Relaxed surfaces of AlHf4N3 (P63/mmc)

Miller indices refer to the conventional cell with roughly a = 3.2 Å, c = 24.6 Å. A slab's termination, or an adsorbate's site, needn't be the most stable one. Unless it was free, the lattice is the bulk crystal's, which may come from another functional.

A (10-10) slab (8 Al, 32 Hf and 24 N atoms), relaxed in PBEsol:
64
Lattice="3.1701 0 0 0 24.6301 0 0 0 30.5572" pbc="T T F"
Al 0 18.473 7.875
Hf 1.585 16.153 8.617
Hf 1.585 20.792 8.617
N 0 14.835 9.321
N 0 22.11 9.321
Al 1.585 18.473 10.341
Hf 1.585 13.707 10.379
Hf 1.585 23.238 10.379
N 0 -0.001 11.171
N 0 12.316 11.171
Hf 0 16.226 11.223
Hf 0 20.719 11.223
N 1.585 14.934 12.125
N 1.585 22.011 12.125
Hf 1.585 1.211 12.162
Hf 1.585 11.104 12.162
N 0 2.588 12.877
N 0 9.727 12.877
Al 0 18.473 13.027
Hf 0 13.706 13.075
Hf 0 23.239 13.075
Hf 1.585 3.801 13.835
Hf 1.585 8.514 13.835
N 1.585 0.003 13.883
N 1.585 12.312 13.883
Hf 1.585 16.214 13.956
Hf 1.585 20.731 13.956
Al 0 6.158 14.698
Hf 0 1.331 14.833
Hf 0 10.984 14.833
N 0 14.973 14.905
N 0 21.972 14.905
N 1.585 2.658 15.653
N 1.585 9.657 15.653
Hf 1.585 13.646 15.724
Hf 1.585 23.299 15.724
Al 1.585 18.473 15.859
Hf 0 3.899 16.601
Hf 0 8.416 16.601
N 0 12.318 16.674
Hf 0 16.116 16.722
Hf 0 20.829 16.722
N 0 24.627 16.674
Hf 1.585 1.391 17.483
Al 1.585 6.158 17.53
Hf 1.585 10.924 17.483
N 1.585 14.903 17.681
N 1.585 22.042 17.681
N 0 2.619 18.432
N 0 9.696 18.432
Hf 0 13.526 18.395
Hf 0 23.419 18.395
Hf 1.585 3.911 19.334
Hf 1.585 8.404 19.334
N 1.585 0.001 19.386
N 1.585 12.314 19.386
Hf 0 1.392 20.178
Al 0 6.158 20.216
Hf 0 10.923 20.178
N 1.585 2.52 21.236
N 1.585 9.795 21.236
Hf 0 3.838 21.941
Hf 0 8.477 21.941
Al 1.585 6.158 22.682

A (10-11) slab (8 Al, 32 Hf and 24 N atoms), relaxed in PBEsol with the first 41 atoms held:
64
Lattice="3.1701 0 0 1.5851 24.7826 0 0 0 30.6635" pbc="T T F"
N 3.17 23.87 11.82
N 3.17 8.845 11.987
Hf 3.17 12.766 12.424
N 1.585 21.186 12.442
Hf 1.585 7.474 12.755
Hf 3.17 0.324 12.879
Al 3.17 17.548 12.957
N 1.585 11.327 13.184
Al 3.17 5.106 13.412
Hf 3.17 22.329 13.49
Hf 1.585 15.179 13.614
N 1.585 1.468 13.927
Hf 3.17 9.887 13.945
Hf 1.585 19.714 14.119
N 3.17 13.809 14.382
N 1.585 23.566 14.549
N 1.585 8.541 14.715
Hf 3.17 2.636 14.978
Hf 1.585 12.462 15.153
N 3.17 20.881 15.17
Hf 3.17 7.17 15.483
Hf 1.585 0.02 15.607
Al 1.585 17.244 15.685
N 3.17 11.023 15.913
Al 1.585 4.802 16.14
Hf 1.585 22.025 16.218
Hf 3.17 14.875 16.342
N 3.17 1.164 16.656
Hf 1.585 9.583 16.673
Hf 3.17 19.409 16.848
N 1.585 13.505 17.11
N 3.17 23.262 17.277
N 3.17 8.237 17.444
Hf 1.585 2.332 17.707
Hf 3.17 12.158 17.881
N 1.585 20.577 17.899
Hf 1.585 6.866 18.212
Hf 1.585 24.499 18.336
N 1.585 10.719 18.641
Al 3.17 4.498 18.869
Hf 3.17 21.721 18.947
Al 3.17 18.101 7.857
Hf 1.585 15.696 8.313
Hf 1.585 20.348 8.828
N 3.17 14.3 8.86
N 3.17 21.585 9.669
Hf 1.585 13.048 9.78
Al 1.585 17.835 10.298
N 3.17 11.566 10.434
Hf 1.585 22.604 10.847
Hf 3.17 15.482 10.902
Hf 1.585 10.269 11.336
Hf 3.17 19.997 11.407
N 1.585 14.099 11.647
Hf 3.17 9.273 19.318
N 1.585 0.836 19.386
N 1.585 22.854 20.034
N 1.585 8.034 20.246
Hf 3.17 2.023 20.441
Hf 3.17 6.648 20.816
Hf 3.17 24.164 20.968
Al 1.585 4.296 21.434
N 3.17 0.406 22.15
Hf 1.585 1.601 22.951

A (10-12) slab (8 Al, 32 Hf and 24 N atoms), relaxed in PBEsol:
64
Lattice="3.1701 0 0 0 25.2347 0 0 0 30.085" pbc="T T F"
Hf 0 20.2 7.752
N 1.585 21.293 8.664
Al 0 17.457 8.979
Hf 1.585 15.1 9.359
N 0 13.661 9.769
Hf 0 22.178 9.952
Hf 1.585 19.555 10.244
Hf 1.585 12.328 10.534
N 0 10.798 11.016
N 1.585 23.365 11.006
N 0 20.618 11.42
Al 1.585 17.006 11.555
Hf 1.585 9.402 11.735
Hf 0 14.623 11.921
N 0 7.91 12.141
Hf 0 24.34 12.213
N 1.585 13.147 12.486
Hf 1.585 21.619 12.587
Hf 1.585 6.549 12.856
Hf 0 18.993 12.976
N 1.585 0.264 13.226
Hf 0 11.747 13.167
Al 0 4.08 13.302
N 0 22.832 13.65
N 1.585 10.224 13.666
N 1.585 20.014 14.16
Hf 0 1.339 14.327
Hf 0 8.736 14.331
Al 0 16.438 14.305
Hf 1.585 13.991 14.537
N 1.585 7.274 14.868
Hf 1.585 23.912 14.881
N 0 12.585 15.217
Hf 0 21.181 15.204
Hf 0 5.867 15.548
Al 1.585 3.42 15.78
Hf 1.585 11.122 15.754
Hf 1.585 18.519 15.758
N 0 25.079 15.925
N 0 9.634 16.419
N 1.585 22.261 16.435
Al 1.585 15.778 16.783
Hf 1.585 8.111 16.918
N 0 19.594 16.859
Hf 1.585 0.866 17.109
Hf 0 13.309 17.229
Hf 0 23.474 17.498
N 0 6.712 17.599
N 1.585 11.948 17.944
Hf 1.585 20.753 17.872
Hf 1.585 5.236 18.163
Hf 0 10.456 18.35
Al 0 2.853 18.53
N 1.585 24.476 18.665
N 1.585 9.061 19.069
N 0 21.728 19.079
Hf 0 7.53 19.551
Hf 0 0.303 19.841
Hf 1.585 22.915 20.133
N 1.585 6.197 20.316
Hf 0 4.758 20.726
Al 1.585 2.401 21.106
N 0 23.8 21.421
Hf 1.585 24.893 22.333

A (10-13) slab (8 Al, 32 Hf and 24 N atoms), relaxed in PBEsol with the first 25 atoms held:
64
Lattice="3.1701 0 0 1.5851 25.9706 0 0 0 27.8733" pbc="T T F"
N 1.585 12.113 11.723
Hf 3.17 10.634 12.194
Hf 3.17 0.194 12.562
N 1.585 9.067 12.635
Hf 1.585 20.631 12.642
Hf 3.17 23.475 12.628
Hf 3.17 17.941 12.707
Hf 3.17 7.5 13.076
N 1.585 6.022 13.546
Al 3.17 15.197 13.72
Hf 1.585 12.744 13.864
N 3.17 21.617 13.937
N 1.585 24.373 13.893
Hf 3.17 4.52 14.009
N 1.585 18.862 13.98
Al 1.585 2.067 14.154
N 3.17 11.242 14.327
Hf 1.585 9.764 14.798
N 3.17 8.197 15.239
Hf 3.17 19.76 15.245
Hf 1.585 22.604 15.232
Hf 3.17 25.294 15.166
Hf 1.585 17.07 15.311
Hf 1.585 6.63 15.679
N 3.17 5.151 16.15
Hf 3.17 19.627 7.689
Al 3.17 16.774 8.674
N 1.585 20.638 8.697
Hf 1.585 14.365 8.771
N 3.17 12.891 9.031
Hf 1.585 11.485 9.671
N 3.17 9.906 10
Hf 3.17 21.502 9.99
Hf 1.585 18.781 10.107
Hf 1.585 24.303 10.17
Hf 1.585 8.442 10.591
N 3.17 6.914 10.833
Al 1.585 16.063 11.14
Hf 3.17 13.616 11.272
N 1.585 22.496 11.34
N 3.17 25.285 11.264
Hf 1.585 5.49 11.428
N 3.17 19.757 11.365
Al 3.17 2.982 11.63
Al 1.585 14.298 16.229
Hf 3.17 11.778 16.442
N 3.17 17.963 16.532
N 3.17 23.46 16.505
Hf 1.585 3.655 16.6
N 1.585 20.725 16.56
Al 3.17 1.214 16.724
N 1.585 10.357 17.039
Hf 3.17 8.827 17.281
Hf 1.585 24.475 17.73
Hf 1.585 19.004 17.837
N 1.585 7.365 17.872
Hf 3.17 21.681 17.996
Hf 3.17 5.787 18.201
N 1.585 4.384 18.84
N 3.17 19.788 18.837
Al 1.585 0.514 19.149
Hf 3.17 2.911 19.101
N 1.585 22.668 19.198
Hf 3.17 23.699 20.182
